Relaxed structures from a DFT study of Ru substituting for Al at the Σ3 (111)[1-10] symmetric tilt grain boundary in CsCl-type RuAl

They can include metastable forms and reference structures, such as a clean host or a free molecule. Learned potentials proposed many of the starting structures, and made any amorphous part.

A periodic cell (Al55Ru57), relaxed in r2SCAN with the first 20 atoms held:
112
Lattice="8.4373 0 0 4.2186 7.3069 0 0 0 24.9677" pbc="T T T"
Al 4.219 1.218 0
Al 8.437 1.218 0
Al 6.328 4.871 0
Al 10.547 4.871 0
Ru 2.109 0 1.16
Ru 6.328 0 1.16
Ru 4.219 3.653 1.16
Ru 8.437 3.653 1.16
Al 2.109 2.436 1.958
Al 6.328 2.436 1.958
Al 4.219 6.089 1.958
Al 8.437 6.089 1.958
Al 2.109 2.436 23.01
Al 6.328 2.436 23.01
Al 4.219 6.089 23.01
Al 8.437 6.089 23.01
Ru 2.109 0 23.808
Ru 6.328 0 23.808
Ru 4.219 3.653 23.808
Ru 8.437 3.653 23.808
Ru 4.22 1.217 2.613
Ru 8.436 1.216 2.613
Ru 6.328 4.871 2.615
Ru 10.547 4.872 2.612
Al 4.22 3.653 3.745
Al 8.437 3.653 3.745
Al 6.328 7.305 3.744
Al 10.547 7.306 3.743
Ru 2.11 2.435 4.477
Ru 6.328 2.434 4.485
Ru 4.218 6.089 4.486
Ru 8.439 6.089 4.486
Al 4.218 1.218 5.348
Al 8.439 1.219 5.348
Al 6.329 4.871 5.346
Al 10.547 4.87 5.348
Ru 6.329 0.001 6.229
Ru 4.223 3.656 6.23
Ru 8.434 3.656 6.231
Ru 6.328 7.303 6.23
Al 2.11 2.438 7.074
Al 6.329 2.437 7.114
Al 4.219 6.091 7.115
Al 8.438 6.091 7.114
Ru 4.222 1.219 7.966
Ru 8.435 1.219 7.966
Ru 6.329 4.874 7.967
Ru 10.547 4.878 7.966
Al 6.329 0.004 8.728
Al 4.227 3.662 8.727
Al 8.431 3.662 8.728
Al 6.329 7.3 8.728
Ru 2.111 2.437 9.726
Ru 6.329 2.451 9.849
Ru 4.23 6.086 9.849
Ru 8.429 6.086 9.848
Al 4.212 1.224 10.514
Al 8.446 1.225 10.513
Al 6.33 4.875 10.507
Al 10.547 4.863 10.512
Ru 6.33 0.002 11.33
Ru 2.11 0.08 11.311
Ru 4.154 3.618 11.31
Ru 8.505 3.617 11.311
Ru 2.11 2.443 12.484
Al 6.328 2.5 12.484
Al 4.272 6.063 12.485
Al 8.385 6.063 12.483
Ru 6.326 0.002 13.638
Ru 2.109 0.08 13.658
Ru 4.152 3.617 13.657
Ru 8.502 3.618 13.658
Al 4.21 1.226 14.455
Al 8.444 1.225 14.455
Al 6.327 4.875 14.461
Al 10.546 4.863 14.455
Ru 6.328 2.451 15.12
Ru 4.228 6.087 15.12
Ru 8.427 6.086 15.119
Ru 2.108 2.437 15.242
Al 6.327 0.004 16.24
Al 4.226 3.662 16.24
Al 8.429 3.662 16.241
Al 6.328 7.3 16.241
Ru 4.221 1.219 17.002
Ru 8.434 1.219 17.002
Ru 6.327 4.874 17.001
Ru 10.546 4.878 17.001
Al 2.109 2.438 17.894
Al 6.328 2.437 17.854
Al 4.218 6.091 17.854
Al 8.437 6.091 17.853
Ru 6.328 0.001 18.739
Ru 4.222 3.656 18.737
Ru 8.433 3.656 18.738
Ru 6.328 7.303 18.738
Al 4.217 1.219 19.62
Al 8.438 1.218 19.62
Al 6.327 4.871 19.622
Al 10.547 4.87 19.62
Ru 2.109 2.435 20.491
Ru 6.328 2.434 20.483
Ru 4.217 6.089 20.483
Ru 8.438 6.089 20.482
Al 4.219 3.653 21.223
Al 8.437 3.653 21.223
Al 6.328 7.305 21.224
Al 10.546 7.306 21.225
Ru 4.219 1.217 22.355
Ru 8.436 1.217 22.355
Ru 6.328 4.871 22.353
Ru 10.546 4.872 22.355

A periodic cell (Al55Ru57), relaxed in r2SCAN with the first 20 atoms held:
112
Lattice="8.4373 0 0 4.2186 7.3069 0 0 0 24.9677" pbc="T T T"
Al 4.219 1.218 0
Al 8.437 1.218 0
Al 6.328 4.871 0
Al 10.547 4.871 0
Ru 2.109 0 1.16
Ru 6.328 0 1.16
Ru 4.219 3.653 1.16
Ru 8.437 3.653 1.16
Al 2.109 2.436 1.958
Al 6.328 2.436 1.958
Al 4.219 6.089 1.958
Al 8.437 6.089 1.958
Al 2.109 2.436 23.01
Al 6.328 2.436 23.01
Al 4.219 6.089 23.01
Al 8.437 6.089 23.01
Ru 2.109 0 23.808
Ru 6.328 0 23.808
Ru 4.219 3.653 23.808
Ru 8.437 3.653 23.808
Ru 4.218 1.218 2.615
Ru 8.437 1.216 2.619
Ru 6.326 4.872 2.62
Ru 10.548 4.872 2.619
Al 8.438 3.652 3.745
Al 2.111 0 3.752
Al 6.326 0 3.752
Al 4.219 3.651 3.752
Ru 2.11 2.435 4.492
Ru 6.328 2.435 4.492
Ru 4.219 6.089 4.495
Ru 8.438 6.089 4.492
Al 4.219 1.218 5.362
Al 8.438 1.216 5.357
Al 6.326 4.872 5.357
Al 10.549 4.872 5.357
Ru 2.121 0.007 6.25
Ru 6.317 0.007 6.249
Ru 4.219 3.642 6.249
Ru 8.438 3.654 6.227
Al 2.117 2.433 7.119
Al 6.321 2.433 7.119
Al 4.219 6.091 7.112
Al 8.438 6.099 7.12
Ru 8.438 1.226 7.977
Ru 6.332 4.871 7.977
Ru 10.543 4.871 7.976
Ru 4.219 1.219 8.087
Al 4.219 3.663 8.745
Al 8.438 3.657 8.719
Al 6.321 7.306 8.746
Al 10.554 7.306 8.745
Ru 2.091 2.449 9.8
Ru 6.347 2.449 9.8
Ru 4.219 6.091 9.848
Ru 8.438 6.07 9.799
Al 8.438 1.224 10.513
Al 6.333 4.871 10.513
Al 10.542 4.87 10.513
Ru 4.219 1.22 10.849
Ru 2.122 0.008 11.32
Ru 6.317 0.008 11.319
Ru 4.219 3.641 11.319
Ru 8.438 3.653 11.325
Al 2.113 2.437 12.453
Al 6.326 2.437 12.454
Al 4.22 6.091 12.491
Al 8.438 6.094 12.453
Ru 4.218 3.663 13.646
Ru 8.437 3.654 13.647
Ru 6.321 7.304 13.647
Ru 10.554 7.303 13.646
Al 4.219 1.219 14.428
Al 8.437 1.214 14.44
Al 6.323 4.874 14.44
Al 10.55 4.874 14.44
Ru 2.109 2.436 15.095
Ru 6.327 2.437 15.097
Ru 4.218 6.09 15.117
Ru 8.436 6.09 15.096
Al 2.109 0.002 16.233
Al 6.328 0.002 16.233
Al 4.218 3.656 16.233
Al 8.437 3.655 16.241
Ru 4.218 1.22 16.972
Ru 8.437 1.221 16.977
Ru 6.329 4.872 16.977
Ru 10.545 4.872 16.976
Al 2.11 2.436 17.844
Al 6.326 2.436 17.844
Al 4.218 6.09 17.845
Al 8.437 6.092 17.844
Ru 2.109 0 18.726
Ru 6.328 0 18.726
Ru 4.218 3.654 18.726
Ru 8.437 3.654 18.728
Al 4.219 1.217 19.6
Al 8.437 1.217 19.607
Al 6.328 4.871 19.607
Al 10.547 4.871 19.607
Ru 2.11 2.434 20.477
Ru 6.328 2.434 20.477
Ru 4.218 6.088 20.478
Ru 8.437 6.088 20.477
Al 4.219 3.651 21.216
Al 8.437 3.652 21.218
Al 6.328 7.306 21.216
Al 10.546 7.306 21.216
Ru 4.218 1.217 22.353
Ru 8.437 1.217 22.353
Ru 6.328 4.87 22.353
Ru 10.546 4.87 22.353

A periodic cell (Al55Ru57, net moment 1.7 μB), relaxed in r2SCAN with the first 20 atoms held:
112
Lattice="8.4373 0 0 4.2186 7.3069 0 0 0 24.9677" pbc="T T T"
Al 4.219 1.218 0
Al 8.437 1.218 0
Al 6.328 4.871 0
Al 10.547 4.871 0
Ru 2.109 0 1.16
Ru 6.328 0 1.16
Ru 4.219 3.653 1.16
Ru 8.437 3.653 1.16
Al 2.109 2.436 1.958
Al 6.328 2.436 1.958
Al 4.219 6.089 1.958
Al 8.437 6.089 1.958
Al 2.109 2.436 23.01
Al 6.328 2.436 23.01
Al 4.219 6.089 23.01
Al 8.437 6.089 23.01
Ru 2.109 0 23.808
Ru 6.328 0 23.808
Ru 4.219 3.653 23.808
Ru 8.437 3.653 23.808
Ru 4.218 1.218 2.614
Ru 8.437 1.215 2.619
Ru 6.326 4.872 2.619
Ru 10.548 4.872 2.619
Al 8.438 3.652 3.741
Al 4.219 3.652 3.752
Al 6.329 7.306 3.752
Al 10.546 7.306 3.752
Ru 2.108 2.435 4.488
Ru 6.33 2.435 4.488
Ru 4.219 6.088 4.492
Ru 8.438 6.086 4.488
Al 4.219 1.218 5.333
Al 8.438 1.213 5.358
Al 6.324 4.873 5.358
Al 10.551 4.873 5.358
Ru 8.438 3.653 6.221
Ru 2.123 0.007 6.251
Ru 6.316 0.007 6.251
Ru 4.219 3.639 6.251
Al 2.109 2.437 7.111
Al 6.329 2.437 7.111
Al 4.219 6.091 7.111
Al 8.438 6.089 7.112
Ru 4.219 1.218 8.031
Ru 8.438 1.222 7.98
Ru 6.33 4.871 7.979
Ru 10.545 4.871 7.979
Al 8.438 3.656 8.714
Al 4.22 3.661 8.756
Al 6.323 7.305 8.756
Al 10.553 7.305 8.756
Ru 2.087 2.45 9.786
Ru 6.352 2.45 9.787
Ru 4.22 6.09 9.842
Ru 8.438 6.063 9.787
Al 8.438 1.217 10.523
Al 6.328 4.872 10.523
Al 10.548 4.872 10.523
Ru 4.219 1.219 10.669
Ru 2.117 0.004 11.343
Ru 6.322 0.004 11.344
Ru 4.22 3.646 11.344
Ru 8.439 3.653 11.328
Al 2.118 2.433 12.441
Al 6.321 2.433 12.441
Al 8.438 6.1 12.442
Al 4.22 6.091 12.48
Ru 4.218 3.663 13.667
Ru 8.437 3.654 13.653
Ru 6.321 7.304 13.667
Ru 10.554 7.303 13.667
Al 4.219 1.218 14.43
Al 8.437 1.217 14.445
Al 6.327 4.873 14.445
Al 10.547 4.873 14.445
Ru 2.108 2.438 15.089
Ru 6.329 2.438 15.089
Ru 4.218 6.09 15.11
Ru 8.437 6.089 15.09
Al 2.109 0.002 16.246
Al 6.328 0.002 16.246
Al 4.218 3.657 16.246
Al 8.438 3.656 16.244
Ru 4.218 1.22 16.971
Ru 8.437 1.221 16.977
Ru 6.329 4.872 16.978
Ru 10.545 4.873 16.978
Al 2.11 2.437 17.847
Al 6.327 2.437 17.847
Al 4.219 6.091 17.849
Al 8.437 6.091 17.847
Ru 2.109 0 18.73
Ru 6.328 0 18.73
Ru 4.219 3.654 18.73
Ru 8.437 3.654 18.73
Al 4.219 1.217 19.604
Al 8.437 1.217 19.609
Al 6.328 4.871 19.609
Al 10.546 4.871 19.609
Ru 2.11 2.434 20.479
Ru 6.328 2.435 20.479
Ru 4.218 6.088 20.48
Ru 8.437 6.088 20.48
Al 4.219 3.652 21.218
Al 8.437 3.652 21.219
Al 6.328 7.306 21.219
Al 10.546 7.306 21.219
Ru 4.218 1.217 22.354
Ru 8.437 1.217 22.355
Ru 6.328 4.87 22.355
Ru 10.546 4.871 22.355

A slab (Al55Ru57, net moment 6.7 μB), relaxed in r2SCAN with the first 20 atoms held:
112
Lattice="8.4373 0 0 4.2186 7.3069 0 0 0 36.33" pbc="T T F"
Al 2.105 2.441 15.773
Al 6.323 2.441 15.773
Al 4.214 6.095 15.773
Al 8.433 6.095 15.773
Ru 2.105 0.006 16.574
Ru 6.323 0.006 16.574
Ru 4.214 3.659 16.574
Ru 8.433 3.659 16.574
Al 4.214 1.224 17.731
Al 8.433 1.224 17.731
Al 6.323 4.877 17.731
Al 10.542 4.877 17.731
Ru 2.105 0.006 18.892
Ru 6.323 0.006 18.892
Ru 4.214 3.659 18.892
Ru 8.433 3.659 18.892
Al 2.105 2.441 19.678
Al 6.323 2.441 19.678
Al 4.214 6.095 19.678
Al 8.433 6.095 19.678
Ru 2.243 0.086 6.444
Ru 6.183 0.085 6.445
Ru 4.212 3.494 6.444
Ru 8.431 3.659 6.634
Al 8.432 1.095 7.178
Al 6.209 4.94 7.177
Al 10.653 4.94 7.178
Ru 4.213 1.222 7.254
Ru 2.006 2.496 7.911
Ru 6.419 2.497 7.91
Ru 8.431 5.981 7.909
Ru 4.212 6.095 8.022
Al 4.213 3.677 8.924
Al 6.307 7.304 8.924
Al 10.556 7.304 8.924
Al 8.432 3.659 9.088
Ru 4.213 1.223 9.729
Ru 8.432 1.222 9.758
Ru 6.321 4.877 9.758
Ru 10.542 4.877 9.758
Al 2.089 2.45 10.625
Al 6.338 2.45 10.624
Al 4.213 6.095 10.639
Al 8.432 6.077 10.624
Ru 2.128 0.019 11.456
Ru 6.299 0.019 11.456
Ru 4.213 3.631 11.456
Ru 8.432 3.659 11.528
Al 4.213 1.224 12.425
Al 8.432 1.213 12.377
Al 6.314 4.882 12.377
Al 10.551 4.882 12.377
Ru 2.1 2.444 13.242
Ru 6.327 2.444 13.242
Ru 4.214 6.095 13.235
Ru 8.432 6.09 13.242
Al 2.104 0.005 13.97
Al 6.323 0.006 13.97
Al 4.214 3.659 13.97
Al 8.432 3.659 14.005
Ru 4.214 1.224 15.116
Ru 8.433 1.22 15.108
Ru 6.319 4.88 15.109
Ru 10.546 4.88 15.108
Ru 4.214 1.224 20.355
Ru 8.433 1.224 20.354
Ru 6.323 4.878 20.354
Ru 10.542 4.878 20.354
Al 2.105 0.005 21.484
Al 6.323 0.005 21.484
Al 4.214 3.659 21.484
Al 8.433 3.659 21.483
Ru 2.105 2.441 22.214
Ru 6.324 2.441 22.214
Ru 4.214 6.095 22.214
Ru 8.433 6.095 22.214
Al 4.214 1.224 23.08
Al 8.433 1.224 23.08
Al 6.323 4.877 23.08
Al 10.542 4.877 23.08
Ru 2.105 0.006 23.98
Ru 6.323 0.006 23.98
Ru 4.214 3.659 23.98
Ru 8.433 3.659 23.98
Al 2.104 2.441 24.809
Al 6.324 2.441 24.809
Al 4.214 6.094 24.809
Al 8.433 6.094 24.809
Ru 4.214 1.222 25.696
Ru 8.433 1.222 25.696
Ru 6.323 4.876 25.696
Ru 10.542 4.876 25.696
Al 2.105 0.004 26.571
Al 6.323 0.004 26.571
Al 4.214 3.658 26.571
Al 8.433 3.658 26.571
Ru 2.105 2.439 27.387
Ru 6.323 2.439 27.387
Ru 4.214 6.093 27.387
Ru 8.433 6.093 27.387
Al 4.214 1.222 28.25
Al 8.433 1.222 28.251
Al 6.323 4.876 28.251
Al 10.542 4.876 28.251
Ru 2.105 0.004 29.177
Ru 6.323 0.004 29.177
Ru 4.214 3.657 29.178
Ru 8.433 3.658 29.177
Al 2.105 2.438 29.837
Al 6.323 2.438 29.837
Al 4.214 6.091 29.837
Al 8.433 6.091 29.837

A slab (Al55Ru57, net moment 7.8 μB), relaxed in r2SCAN with the first 20 atoms held:
112
Lattice="8.4373 0 0 4.2186 7.3069 0 0 0 36.33" pbc="T T F"
Al 2.105 2.441 15.773
Al 6.323 2.441 15.773
Al 4.214 6.095 15.773
Al 8.433 6.095 15.773
Ru 2.105 0.006 16.574
Ru 6.323 0.006 16.574
Ru 4.214 3.659 16.574
Ru 8.433 3.659 16.574
Al 4.214 1.224 17.731
Al 8.433 1.224 17.731
Al 6.323 4.877 17.731
Al 10.542 4.877 17.731
Ru 2.105 0.006 18.892
Ru 6.323 0.006 18.892
Ru 4.214 3.659 18.892
Ru 8.433 3.659 18.892
Al 2.105 2.441 19.678
Al 6.323 2.441 19.678
Al 4.214 6.095 19.678
Al 8.433 6.095 19.678
Ru 2.097 2.438 5.613
Ru 2.111 0.055 6.444
Ru 4.167 3.628 6.436
Ru 8.475 3.637 6.444
Ru 6.326 0.004 6.548
Al 4.163 1.257 7.201
Al 8.489 1.253 7.2
Al 10.547 4.813 7.2
Al 6.314 4.874 7.187
Ru 6.326 2.396 7.865
Ru 4.175 6.119 7.868
Ru 8.469 6.115 7.856
Ru 2.105 2.441 8.095
Al 4.226 3.667 8.949
Al 6.322 0.006 9.011
Al 8.422 3.666 8.954
Al 6.322 7.3 8.954
Ru 6.323 4.877 9.72
Ru 4.203 1.231 9.768
Ru 8.443 1.23 9.769
Ru 10.542 4.864 9.768
Al 6.323 2.445 10.597
Al 4.216 6.094 10.597
Al 8.43 6.093 10.596
Al 2.104 2.442 10.714
Ru 6.322 0.005 11.487
Ru 4.223 3.664 11.476
Ru 8.423 3.665 11.478
Ru 6.324 7.302 11.477
Al 4.212 1.226 12.388
Al 8.434 1.225 12.389
Al 6.323 4.877 12.367
Al 10.542 4.875 12.388
Ru 6.323 2.441 13.236
Ru 4.214 6.095 13.237
Ru 8.432 6.095 13.237
Ru 2.104 2.442 13.259
Al 2.105 0 13.977
Al 6.323 0.006 13.982
Al 4.219 3.662 13.976
Al 8.427 3.662 13.977
Ru 4.215 1.224 15.111
Ru 8.432 1.224 15.112
Ru 6.323 4.877 15.108
Ru 10.542 4.878 15.112
Ru 6.324 4.878 20.349
Ru 4.212 1.226 20.358
Ru 8.435 1.226 20.358
Ru 10.542 4.875 20.358
Al 2.105 0.009 21.485
Al 6.324 0.006 21.48
Al 4.211 3.658 21.485
Al 8.436 3.658 21.485
Ru 2.105 2.442 22.229
Ru 6.324 2.442 22.211
Ru 4.214 6.095 22.211
Ru 8.433 6.095 22.211
Al 4.215 1.223 23.079
Al 8.432 1.223 23.079
Al 6.324 4.878 23.052
Al 10.542 4.878 23.078
Ru 2.105 0.01 23.986
Ru 6.324 0.006 23.976
Ru 4.211 3.658 23.986
Ru 8.436 3.658 23.986
Al 6.324 2.431 24.8
Al 4.205 6.101 24.799
Al 8.442 6.101 24.799
Al 2.105 2.442 24.885
Ru 6.324 4.878 25.648
Ru 4.21 1.226 25.69
Ru 8.437 1.226 25.69
Ru 10.542 4.873 25.691
Al 2.105 0.023 26.564
Al 6.324 0.007 26.559
Al 4.199 3.651 26.565
Al 8.448 3.651 26.565
Ru 6.324 2.453 27.362
Ru 4.224 6.089 27.362
Ru 8.423 6.089 27.362
Ru 2.105 2.441 27.569
Al 4.226 1.218 28.242
Al 8.421 1.218 28.242
Al 6.324 4.878 28.203
Al 10.542 4.89 28.243
Ru 4.256 3.682 29.123
Ru 8.392 3.682 29.122
Ru 6.324 7.268 29.121
Ru 6.324 0.006 29.16
Al 6.324 2.423 29.82
Al 4.2 6.102 29.819
Al 8.447 6.103 29.819

A slab (Al55Ru57, net moment 7.5 μB), relaxed in r2SCAN with the first 20 atoms held:
112
Lattice="8.4373 0 0 4.2186 7.3069 0 0 0 36.33" pbc="T T F"
Al 2.105 2.441 15.773
Al 6.323 2.441 15.773
Al 4.214 6.095 15.773
Al 8.433 6.095 15.773
Ru 2.105 0.006 16.574
Ru 6.323 0.006 16.574
Ru 4.214 3.659 16.574
Ru 8.433 3.659 16.574
Al 4.214 1.224 17.731
Al 8.433 1.224 17.731
Al 6.323 4.877 17.731
Al 10.542 4.877 17.731
Ru 2.105 0.006 18.892
Ru 6.323 0.006 18.892
Ru 4.214 3.659 18.892
Ru 8.433 3.659 18.892
Al 2.105 2.441 19.678
Al 6.323 2.441 19.678
Al 4.214 6.095 19.678
Al 8.433 6.095 19.678
Ru 4.047 3.62 6.489
Ru 8.266 3.62 6.489
Ru 6.49 7.274 6.489
Ru 10.709 7.274 6.489
Al 4.371 1.216 7.216
Al 8.589 1.216 7.216
Al 6.167 4.87 7.215
Al 10.385 4.869 7.216
Ru 2.21 2.453 7.918
Ru 6.428 2.453 7.918
Ru 4.109 6.106 7.918
Ru 8.328 6.106 7.918
Al 2.059 0.011 8.976
Al 6.278 0.011 8.976
Al 4.26 3.664 8.976
Al 8.479 3.664 8.976
Ru 4.206 1.226 9.762
Ru 8.425 1.226 9.762
Ru 6.331 4.88 9.762
Ru 10.55 4.88 9.762
Al 2.102 2.443 10.618
Al 6.321 2.443 10.618
Al 4.217 6.096 10.618
Al 8.435 6.096 10.618
Ru 2.103 0.005 11.483
Ru 6.322 0.005 11.483
Ru 4.215 3.659 11.483
Ru 8.434 3.659 11.483
Al 4.215 1.224 12.383
Al 8.434 1.224 12.383
Al 6.322 4.877 12.383
Al 10.541 4.877 12.383
Ru 2.107 2.442 13.241
Ru 6.325 2.442 13.241
Ru 4.212 6.095 13.241
Ru 8.431 6.095 13.241
Al 2.103 0.006 13.979
Al 6.322 0.006 13.979
Al 4.215 3.659 13.979
Al 8.434 3.659 13.979
Ru 4.213 1.224 15.109
Ru 8.432 1.224 15.11
Ru 6.324 4.877 15.11
Ru 10.543 4.877 15.11
Ru 4.216 1.223 20.35
Ru 8.431 1.223 20.35
Ru 6.324 4.878 20.353
Ru 10.542 4.88 20.351
Al 2.105 0.003 21.482
Al 6.324 0.005 21.496
Al 4.216 3.66 21.481
Al 8.431 3.66 21.482
Ru 2.105 2.442 22.202
Ru 6.324 2.44 22.217
Ru 4.213 6.096 22.216
Ru 8.434 6.096 22.216
Al 4.216 1.223 23.087
Al 8.432 1.223 23.087
Al 6.324 4.878 23.075
Al 10.542 4.879 23.088
Ru 2.105 0.002 23.974
Ru 6.324 0.006 24.001
Ru 4.219 3.662 23.973
Ru 8.428 3.662 23.973
Al 2.105 2.443 24.755
Al 6.324 2.437 24.819
Al 4.21 6.098 24.818
Al 8.438 6.098 24.818
Ru 4.193 1.236 25.718
Ru 8.455 1.236 25.718
Ru 6.324 4.878 25.682
Ru 10.543 4.853 25.72
Al 4.229 3.668 26.544
Al 8.419 3.667 26.544
Al 6.324 7.297 26.547
Al 6.324 0.008 26.594
Ru 2.106 2.443 27.423
Ru 6.324 2.449 27.408
Ru 4.219 6.091 27.408
Ru 8.428 6.091 27.407
Al 4.254 1.201 28.284
Al 8.394 1.201 28.284
Al 6.324 4.879 28.253
Al 10.543 4.925 28.288
Ru 6.325 0.009 29.248
Ru 2.106 0.087 29.155
Ru 4.146 3.619 29.153
Ru 8.502 3.619 29.153
Ru 2.105 2.444 29.89
Al 6.324 2.548 29.858
Al 4.305 6.041 29.857
Al 8.344 6.043 29.857

A slab (Al55Ru57, net moment 6.7 μB), relaxed in r2SCAN with the first 20 atoms held:
112
Lattice="8.4373 0 0 4.2186 7.3069 0 0 0 36.33" pbc="T T F"
Al 2.105 2.441 15.773
Al 6.323 2.441 15.773
Al 4.214 6.095 15.773
Al 8.433 6.095 15.773
Ru 2.105 0.006 16.574
Ru 6.323 0.006 16.574
Ru 4.214 3.659 16.574
Ru 8.433 3.659 16.574
Al 4.214 1.224 17.731
Al 8.433 1.224 17.731
Al 6.323 4.877 17.731
Al 10.542 4.877 17.731
Ru 2.105 0.006 18.892
Ru 6.323 0.006 18.892
Ru 4.214 3.659 18.892
Ru 8.433 3.659 18.892
Al 2.105 2.441 19.678
Al 6.323 2.441 19.678
Al 4.214 6.095 19.678
Al 8.433 6.095 19.678
Ru 4.048 3.62 6.49
Ru 8.267 3.62 6.491
Ru 6.489 7.274 6.491
Ru 10.708 7.273 6.49
Al 4.371 1.215 7.216
Al 8.589 1.215 7.216
Al 6.167 4.869 7.216
Al 10.385 4.868 7.217
Ru 2.21 2.452 7.918
Ru 6.428 2.453 7.919
Ru 4.109 6.106 7.918
Ru 8.328 6.106 7.918
Al 2.059 0.01 8.977
Al 6.278 0.01 8.976
Al 4.26 3.664 8.977
Al 8.479 3.664 8.977
Ru 4.206 1.226 9.763
Ru 8.425 1.226 9.763
Ru 6.331 4.88 9.763
Ru 10.55 4.88 9.763
Al 2.102 2.443 10.619
Al 6.321 2.443 10.619
Al 4.217 6.096 10.619
Al 8.435 6.096 10.619
Ru 2.104 0.005 11.483
Ru 6.322 0.005 11.483
Ru 4.215 3.659 11.483
Ru 8.434 3.659 11.483
Al 4.215 1.224 12.384
Al 8.434 1.224 12.383
Al 6.322 4.877 12.383
Al 10.541 4.877 12.383
Ru 2.107 2.442 13.242
Ru 6.325 2.442 13.242
Ru 4.212 6.095 13.242
Ru 8.431 6.095 13.242
Al 2.103 0.006 13.98
Al 6.322 0.006 13.98
Al 4.216 3.659 13.98
Al 8.434 3.659 13.98
Ru 4.213 1.224 15.11
Ru 8.432 1.224 15.111
Ru 6.324 4.877 15.111
Ru 10.543 4.877 15.111
Ru 4.214 1.224 20.356
Ru 8.433 1.225 20.353
Ru 6.324 4.877 20.353
Ru 10.541 4.877 20.353
Al 2.105 0.006 21.483
Al 6.323 0.006 21.483
Al 4.214 3.659 21.483
Al 8.433 3.659 21.484
Ru 2.104 2.442 22.216
Ru 6.324 2.442 22.216
Ru 4.214 6.095 22.212
Ru 8.433 6.095 22.215
Al 4.214 1.224 23.089
Al 8.433 1.221 23.077
Al 6.322 4.878 23.076
Al 10.544 4.878 23.077
Ru 2.115 0.011 23.982
Ru 6.313 0.011 23.982
Ru 4.214 3.648 23.982
Ru 8.433 3.659 23.979
Al 2.12 2.432 24.811
Al 6.308 2.433 24.811
Al 4.214 6.096 24.786
Al 8.433 6.113 24.811
Ru 8.432 1.243 25.69
Ru 6.339 4.868 25.688
Ru 10.526 4.868 25.689
Ru 4.214 1.224 25.826
Al 2.093 0 26.549
Al 6.335 0 26.549
Al 4.214 3.672 26.548
Al 8.433 3.66 26.573
Ru 2.095 2.446 27.38
Ru 6.332 2.446 27.38
Ru 4.214 6.095 27.361
Ru 8.432 6.085 27.38
Al 8.432 1.246 28.24
Al 6.342 4.866 28.239
Al 10.523 4.867 28.239
Ru 4.215 1.221 28.514
Ru 4.214 3.711 29.098
Ru 6.277 7.287 29.1
Ru 10.589 7.286 29.101
Ru 8.432 3.66 29.197
Al 2.17 2.404 29.862
Al 6.258 2.405 29.861
Al 4.215 6.09 29.852
Al 8.432 6.169 29.862

A slab (Al55Ru57, net moment 9.9 μB), relaxed in r2SCAN with the first 20 atoms held:
112
Lattice="8.4373 0 0 4.2186 7.3069 0 0 0 36.33" pbc="T T F"
Al 2.105 2.441 15.773
Al 6.323 2.441 15.773
Al 4.214 6.095 15.773
Al 8.433 6.095 15.773
Ru 2.105 0.006 16.574
Ru 6.323 0.006 16.574
Ru 4.214 3.659 16.574
Ru 8.433 3.659 16.574
Al 4.214 1.224 17.731
Al 8.433 1.224 17.731
Al 6.323 4.877 17.731
Al 10.542 4.877 17.731
Ru 2.105 0.006 18.892
Ru 6.323 0.006 18.892
Ru 4.214 3.659 18.892
Ru 8.433 3.659 18.892
Al 2.105 2.441 19.678
Al 6.323 2.441 19.678
Al 4.214 6.095 19.678
Al 8.433 6.095 19.678
Ru 2.111 0.005 6.343
Ru 6.325 0.024 6.534
Ru 8.412 3.637 6.53
Ru 4.225 3.663 6.538
Al 4.15 1.191 7.201
Al 8.505 1.178 7.201
Al 10.528 4.877 7.155
Al 6.332 4.954 7.2
Ru 6.328 2.442 7.888
Ru 2.106 2.505 7.947
Ru 4.158 6.056 7.941
Ru 8.486 6.071 7.951
Ru 2.102 0.006 8.832
Al 6.324 0.012 8.993
Al 4.22 3.654 8.996
Al 8.43 3.662 8.99
Ru 4.2 1.216 9.756
Ru 8.445 1.218 9.755
Ru 6.323 4.892 9.756
Ru 10.544 4.878 9.754
Al 2.105 2.449 10.621
Al 6.323 2.442 10.626
Al 4.209 6.093 10.62
Al 8.439 6.092 10.622
Ru 2.104 0.006 11.462
Ru 6.324 0.018 11.48
Ru 4.225 3.653 11.48
Ru 8.422 3.653 11.478
Al 4.211 1.222 12.385
Al 8.435 1.223 12.384
Al 6.324 4.881 12.384
Al 10.542 4.878 12.383
Ru 2.105 2.436 13.236
Ru 6.324 2.442 13.246
Ru 4.219 6.098 13.236
Ru 8.427 6.098 13.236
Al 2.105 0.006 13.987
Al 6.323 0.002 13.978
Al 4.21 3.661 13.978
Al 8.436 3.661 13.977
Ru 4.214 1.224 15.114
Ru 8.432 1.224 15.114
Ru 6.324 4.877 15.115
Ru 10.542 4.877 15.113
Ru 4.214 1.224 20.354
Ru 8.432 1.224 20.354
Ru 6.324 4.877 20.354
Ru 10.542 4.877 20.354
Al 2.105 0.005 21.483
Al 6.323 0.005 21.484
Al 4.214 3.659 21.484
Al 8.433 3.659 21.484
Ru 2.105 2.441 22.214
Ru 6.323 2.441 22.214
Ru 4.214 6.095 22.214
Ru 8.433 6.095 22.214
Al 4.214 1.224 23.08
Al 8.433 1.224 23.08
Al 6.323 4.877 23.08
Al 10.542 4.877 23.08
Ru 2.105 0.006 23.98
Ru 6.323 0.006 23.98
Ru 4.214 3.659 23.98
Ru 8.433 3.659 23.98
Al 2.105 2.441 24.809
Al 6.323 2.441 24.809
Al 4.214 6.094 24.809
Al 8.433 6.094 24.809
Ru 4.214 1.222 25.696
Ru 8.433 1.222 25.696
Ru 6.323 4.876 25.696
Ru 10.542 4.876 25.695
Al 2.105 0.004 26.571
Al 6.323 0.004 26.571
Al 4.214 3.658 26.571
Al 8.433 3.658 26.571
Ru 2.105 2.439 27.387
Ru 6.323 2.439 27.386
Ru 4.214 6.093 27.387
Ru 8.433 6.093 27.387
Al 4.214 1.222 28.25
Al 8.433 1.222 28.25
Al 6.323 4.876 28.25
Al 10.542 4.876 28.25
Ru 2.105 0.004 29.177
Ru 6.323 0.004 29.177
Ru 4.214 3.658 29.177
Ru 8.433 3.658 29.177
Al 2.105 2.438 29.837
Al 6.323 2.438 29.837
Al 4.214 6.091 29.837
Al 8.433 6.091 29.837
